Relaxed structures: C2/m Ta2Te3(20-1) on P4/nmm BiOF(001)

3 cells of Ta2Te3(20-1) on 8 of BiOF(001), with [010] along [1-10]; the film is strained by +2.7% and −0.1% in the plane and −0.9% along its normal. The learned potential PET-MAD placed the film on the substrate, for up to three pairs of terminations. DFT then relaxed up to 6 Å on each side of the interface, with the rest of the substrate held and the rest of the film rigid, and the same atoms of each slab alone.

The interface (48 Bi, 48 F, 48 O, 24 Ta and 36 Te atoms), relaxed in r2SCAN+rVV10:
204
Lattice="-7.4578 7.4578 0 -3.7289 -11.1867 0 0 0 44.8" pbc="T T F"
F -5.457 -7.285 6.798
F -9.186 -3.556 6.798
F -5.457 -3.556 6.798
F -1.728 -3.556 6.798
F -9.186 0.173 6.798
F -5.457 0.173 6.798
F -1.728 0.173 6.798
F -5.457 3.902 6.798
Bi -3.831 -9.441 7.622
Bi -7.56 -5.712 7.622
Bi -3.831 -5.712 7.622
Bi -7.56 -1.983 7.622
Bi -3.831 -1.983 7.622
Bi -7.56 1.746 7.622
Bi -3.831 1.746 7.622
Bi -7.56 5.475 7.622
O -3.745 -7.48 8.929
O -5.614 -5.611 8.93
O -1.885 -5.611 8.93
O -7.473 -3.751 8.929
O -3.745 -3.751 8.929
O -9.342 -1.882 8.93
O -5.614 -1.882 8.93
O -1.885 -1.882 8.93
O -7.473 -0.022 8.929
O -3.745 -0.022 8.929
O -0.016 -0.022 8.929
O -5.614 1.847 8.93
O -1.885 1.847 8.93
O -7.473 3.707 8.929
O -3.744 3.707 8.929
O -5.613 5.576 8.93
Bi -5.639 -7.518 10.218
Bi -9.367 -3.789 10.218
Bi -5.639 -3.789 10.218
Bi -1.91 -3.789 10.218
Bi -9.367 -0.06 10.218
Bi -5.639 -0.06 10.218
Bi -1.91 -0.06 10.218
Bi -5.639 3.669 10.218
F -3.68 -9.249 11.091
F -7.409 -5.52 11.091
F -3.68 -5.52 11.091
F -7.409 -1.791 11.091
F -3.68 -1.791 11.091
F -7.409 1.938 11.091
F -3.68 1.937 11.091
F -7.409 5.666 11.091
F -5.593 -7.458 12.971
F -9.322 -3.729 12.971
F -5.593 -3.729 12.971
F -1.864 -3.729 12.971
F -9.322 0 12.971
F -5.593 0 12.971
F -1.864 0 12.971
F -5.593 3.729 12.971
Bi -3.729 -9.322 13.821
Bi -7.458 -5.593 13.821
Bi -3.729 -5.593 13.821
Bi -7.458 -1.864 13.821
Bi -3.729 -1.864 13.821
Bi -7.458 1.864 13.821
Bi -3.729 1.864 13.821
Bi -7.458 5.593 13.821
O -3.729 -7.458 15.118
O -5.593 -5.593 15.118
O -1.864 -5.593 15.118
O -7.458 -3.729 15.118
O -3.729 -3.729 15.118
O -9.322 -1.864 15.118
O -5.593 -1.864 15.118
O -1.864 -1.864 15.118
O -7.458 0 15.118
O -3.729 0 15.118
O 0 0 15.118
O -5.593 1.864 15.118
O -1.864 1.864 15.118
O -7.458 3.729 15.118
O -3.729 3.729 15.118
O -5.593 5.593 15.118
Bi -5.593 -7.458 16.416
Bi -9.322 -3.729 16.416
Bi -5.593 -3.729 16.416
Bi -1.864 -3.729 16.416
Bi -9.322 0 16.416
Bi -5.593 0 16.416
Bi -1.864 0 16.416
Bi -5.593 3.729 16.416
F -3.729 -9.322 17.266
F -7.458 -5.593 17.266
F -3.729 -5.593 17.266
F -7.458 -1.864 17.266
F -3.729 -1.864 17.266
F -7.458 1.864 17.266
F -3.729 1.864 17.266
F -7.458 5.593 17.266
F -5.566 -7.338 19.142
F -5.596 -3.847 19.141
F -9.309 -3.554 19.137
F -9.33 -0.181 19.149
F -1.84 -3.547 19.166
F -1.867 -0.129 19.167
F -5.578 0.146 19.181
F -5.629 3.544 19.154
Bi -3.657 -9.312 20.009
Bi -7.382 -5.575 19.999
Bi -3.8 -5.611 20.002
Bi -7.521 -1.867 20.005
Bi -3.661 -1.853 20.019
Bi -7.386 1.875 20.024
Bi -3.789 1.86 20.022
Bi -7.525 5.585 20.027
O -3.729 -7.462 21.305
O -7.451 -7.449 21.287
O -9.301 -5.572 21.256
O -5.59 -5.599 21.301
O -1.876 -5.607 21.257
O -11.177 -3.721 21.34
O -7.447 -3.726 21.299
O -3.725 -3.73 21.281
O -9.317 -1.864 21.33
O -5.585 -1.866 21.274
O -7.463 -0.01 21.332
O -5.598 1.853 21.348
O -1.867 1.864 21.281
O -7.455 3.73 21.322
O -1.857 -1.843 21.353
O -3.72 0.004 21.356
Bi -5.607 -7.527 22.609
Bi -9.294 -3.801 22.596
Bi -1.896 -3.825 22.591
Bi -5.572 -3.646 22.62
Bi -5.612 -0.094 22.594
Bi -9.341 0.088 22.607
Bi -1.837 0.093 22.601
Bi -5.555 3.837 22.597
F -4.027 -9.29 23.436
F -7.678 -5.658 23.416
F -3.519 -5.552 23.378
F -3.984 -1.985 23.404
F -7.162 -1.937 23.415
F -7.821 1.82 23.409
F -3.49 2.039 23.411
F -7.076 5.64 23.421
Te -1.277 -2.383 25.953
Te -3.765 0.123 25.954
Te -6.216 2.592 25.957
Te -6.102 -7.206 26.643
Te -2.369 -5.974 26.637
Te -4.87 -3.488 26.63
Te -7.351 -0.988 26.638
Te -3.62 -9.703 26.665
Te -8.597 -4.722 26.65
Ta -1.817 -0.431 27.854
Ta -4.287 2.057 27.883
Ta -6.775 4.535 27.857
Ta -2.416 -3.518 28.203
Ta -4.897 -1.029 28.201
Ta -7.379 1.458 28.202
Ta -4.585 -5.704 28.479
Ta -7.086 -3.209 28.479
Ta -9.561 -0.732 28.488
Ta -5.189 -8.764 28.759
Ta -7.665 -6.286 28.753
Ta -10.149 -3.805 28.769
Te -2.137 -5.733 30.035
Te -4.629 -3.249 30.03
Te -0.867 -1.977 29.952
Te -7.108 -0.76 30.036
Te -3.351 0.503 29.968
Te -5.841 2.999 29.968
Te -3.268 -9.343 30.709
Te -5.753 -6.857 30.709
Te -8.239 -4.371 30.709
Te -2.806 -1.468 33.111
Te -5.292 1.018 33.111
Te -7.778 3.504 33.111
Te -3.946 -5.096 33.816
Te -6.432 -2.61 33.816
Te -8.918 -0.124 33.816
Te -5.197 -8.831 33.967
Te -7.683 -6.345 33.967
Te -10.169 -3.859 33.967
Ta -0.861 -2.011 35.017
Ta -3.347 0.475 35.017
Ta -5.832 2.961 35.017
Ta -3.978 -2.645 35.358
Ta -6.464 -0.159 35.358
Ta -8.95 2.327 35.358
Ta -3.615 -7.251 35.703
Ta -6.101 -4.765 35.703
Ta -8.587 -2.279 35.703
Ta -4.238 -10.361 36.091
Ta -6.724 -7.875 36.091
Ta -9.21 -5.389 36.091
Te -2.409 -1.068 37.138
Te -4.895 1.418 37.138
Te -7.381 3.904 37.138
Te -3.649 -4.799 37.246
Te -6.135 -2.313 37.246
Te -8.621 0.173 37.246
Te -4.763 -8.398 37.995
Te -7.249 -5.912 37.995
Te -9.735 -3.426 37.995

The strained slab of C2/m Ta2Te3(20-1) alone (24 Ta and 36 Te atoms), relaxed in r2SCAN+rVV10:
60
Lattice="-7.4578 7.4578 0 -3.7289 -11.1867 0 0 0 25.6" pbc="T T F"
Te -1.244 -2.364 6.795
Te -3.73 0.122 6.795
Te -6.216 2.608 6.795
Te -2.358 -5.961 7.517
Te -4.845 -3.476 7.517
Te -7.33 -0.99 7.517
Te -3.596 -9.679 7.564
Te -6.082 -7.193 7.564
Te -8.568 -4.707 7.564
Ta -1.787 -0.423 8.725
Ta -4.273 2.063 8.725
Ta -6.759 4.549 8.726
Ta -2.382 -3.495 9.066
Ta -4.868 -1.009 9.066
Ta -7.353 1.477 9.066
Ta -4.554 -5.677 9.372
Ta -7.041 -3.191 9.373
Ta -9.527 -0.704 9.372
Ta -5.159 -8.757 9.666
Ta -7.645 -6.271 9.666
Ta -10.132 -3.785 9.666
Te -0.839 -1.959 10.827
Te -3.325 0.527 10.827
Te -5.81 3.012 10.827
Te -2.099 -5.704 10.912
Te -4.586 -3.219 10.912
Te -7.072 -0.732 10.912
Te -3.236 -9.319 11.603
Te -5.721 -6.833 11.603
Te -8.207 -4.347 11.603
Te -2.774 -1.444 14.005
Te -5.26 1.042 14.005
Te -7.746 3.528 14.005
Te -3.914 -5.072 14.71
Te -6.4 -2.587 14.71
Te -8.886 -0.101 14.71
Te -5.165 -8.807 14.862
Te -7.651 -6.321 14.862
Te -10.137 -3.835 14.862
Ta -0.829 -1.987 15.911
Ta -3.315 0.499 15.911
Ta -5.801 2.985 15.911
Ta -3.946 -2.621 16.253
Ta -6.432 -0.136 16.253
Ta -8.918 2.35 16.253
Ta -3.584 -7.227 16.597
Ta -6.069 -4.741 16.597
Ta -8.555 -2.255 16.597
Ta -4.206 -10.338 16.985
Ta -6.692 -7.852 16.985
Ta -9.178 -5.366 16.985
Te -2.377 -1.045 18.032
Te -4.863 1.441 18.032
Te -7.349 3.927 18.032
Te -3.618 -4.775 18.141
Te -6.103 -2.29 18.141
Te -8.589 0.196 18.141
Te -4.731 -8.374 18.889
Te -7.217 -5.888 18.889
Te -9.703 -3.402 18.889
